Relaxed crystal structures

BC18O2F15 (P-1), relaxed in r2SCAN+rVV10:
{"group": "P-1", "cell": {"a": 5.783, "b": 10.565, "c": 14.33, "alpha": 84.05, "beta": 81.77, "gamma": 78.72}, "sites": [["B", "2i", 0.0475, 0.4355, 0.2871], ["C", "2i", -0.0101, 0.5536, 0.1353], ["C", "2i", -0.0125, 0.5535, 0.3492], ["C", "2i", 0.0678, 0.7626, 0.0666], ["C", "2i", 0.111, 0.6791, 0.4604], ["C", "2i", 0.0928, 0.2276, 0.5462], ["C", "2i", 0.1166, 0.2258, 0.9876], ["C", "2i", 0.1211, 0.6524, 0.127], ["C", "2i", 0.1009, 0.1032, 0.2925], ["C", "2i", 0.1463, 0.5712, 0.4092], ["C", "2i", 0.1917, 0.434, 0.9209], ["C", "2i", 0.2152, 0.3513, 0.6546], ["C", "2i", 0.2449, 0.3248, 0.9818], ["C", "2i", 0.2129, 0.9892, 0.2531], ["C", "2i", 0.2152, 0.2087, 0.2848], ["C", "2i", 0.2581, 0.2432, 0.6033], ["C", "2i", 0.445, 0.9152, 0.804], ["C", "2i", 0.4408, 0.9797, 0.2055], ["C", "2i", 0.4429, 0.1982, 0.2361], ["O", "2i", 0.04, 0.4425, 0.1916], ["O", "2i", 0.115, 0.3159, 0.3314], ["F", "2i", 0.1172, 0.8898, 0.661], ["F", "2i", 0.1022, 0.8883, 0.2622], ["F", "2i", 0.1292, 0.1227, 0.4989], ["F", "2i", 0.177, 0.1187, 0.0425], ["F", "2i", 0.1914, 0.8572, 0.0611], ["F", "2i", 0.2269, 0.9241, 0.8507], ["F", "2i", 0.2696, 0.6932, 0.5152], ["F", "2i", 0.3157, 0.5282, 0.9166], ["F", "2i", 0.3018, 0.6412, 0.1774], ["F", "2i", 0.3439, 0.4834, 0.4178], ["F", "2i", 0.3786, 0.3636, 0.7087], ["F", "2i", 0.4227, 0.3137, 0.0334], ["F", "2i", 0.4447, 0.7019, 0.7709], ["F", "2i", 0.4477, 0.1306, 0.83], ["F", "2i", 0.4533, 0.1534, 0.6092]]}

(COS)(CO2)7 (R3), relaxed in r2SCAN+rVV10:
{"group": "R3", "cell": {"a": 7.854, "c": 19.875}, "sites": [["C", "3a", 0, 0, 0.9845], ["O", "3a", 0, 0, 0.9262], ["S", "3a", 0, 0, 0.0624], ["C", "3a", 0, 0, 0.4932], ["O", "3a", 0, 0, 0.4347], ["O", "3a", 0, 0, 0.5516], ["C", "9b", 0.4935, 0.0035, -0.0072], ["O", "9b", 0.6515, 0.0925, 0.0144], ["O", "9b", 0.3352, 0.914, 0.9712], ["C", "9b", 0.494, -0.012, 0.5001], ["O", "9b", 0.6537, 0.0671, 0.5208], ["O", "9b", 0.3349, 0.9111, 0.4789]]}

(COTe)(CO2)7 (R3), relaxed in r2SCAN:
{"group": "R3", "cell": {"a": 8.007, "c": 25.392}, "sites": [["C", "3a", 0, 0, 0.975], ["O", "3a", 0, 0, 0.9297], ["Te", "3a", 0, 0, 0.0509], ["C", "3a", 0, 0, 0.4861], ["O", "3a", 0, 0, 0.4404], ["O", "3a", 0, 0, 0.5319], ["C", "9b", 0.5005, 0.0031, 0.9524], ["O", "9b", 0.6612, 0.0984, -0.036], ["O", "9b", 0.3392, 0.9066, 0.9411], ["C", "9b", 0.4916, 0.994, 0.5003], ["O", "9b", 0.6558, 0.0922, 0.5077], ["O", "9b", 0.3279, 0.8971, 0.4923]]}

(COS)(CO2)7 (P21), relaxed in r2SCAN+rVV10:
{"group": "P2_1", "cell": {"a": 5.429, "b": 5.462, "c": 23.746, "beta": 92.95}, "sites": [["C", "2a", 0.7437, 0.9765, 0.9697], ["O", "2a", 0.7319, 0.8952, 0.9245], ["S", "2a", 0.7575, 0.082, 0.0306], ["C", "2a", 0.6733, 0.4961, 0.1562], ["O", "2a", 0.5543, 0.3903, 0.1874], ["O", "2a", 0.7922, 0.599, 0.1246], ["C", "2a", 0.1745, -0.0029, 0.1522], ["O", "2a", 0.3127, 0.8849, 0.127], ["O", "2a", 0.0351, 0.1105, 0.177], ["C", "2a", 0.6984, 0.0076, 0.2704], ["O", "2a", 0.8326, 0.1293, 0.2978], ["O", "2a", 0.5644, 0.8861, 0.243], ["C", "2a", 0.1971, 0.5046, 0.2703], ["O", "2a", 0.0675, 0.6226, 0.2409], ["O", "2a", 0.3265, 0.3862, 0.2996], ["C", "2a", 0.7244, 0.5083, 0.3851], ["O", "2a", 0.6081, 0.3863, 0.4136], ["O", "2a", 0.8407, 0.6303, 0.3565], ["C", "2a", 0.224, 0.0084, 0.3855], ["O", "2a", 0.3413, 0.8859, 0.3573], ["O", "2a", 0.1067, 0.1309, 0.4137], ["C", "2a", 0.7501, 0.0087, 0.5001], ["O", "2a", 0.8796, 0.131, 0.5285], ["O", "2a", 0.6206, 0.8863, 0.4718]]}
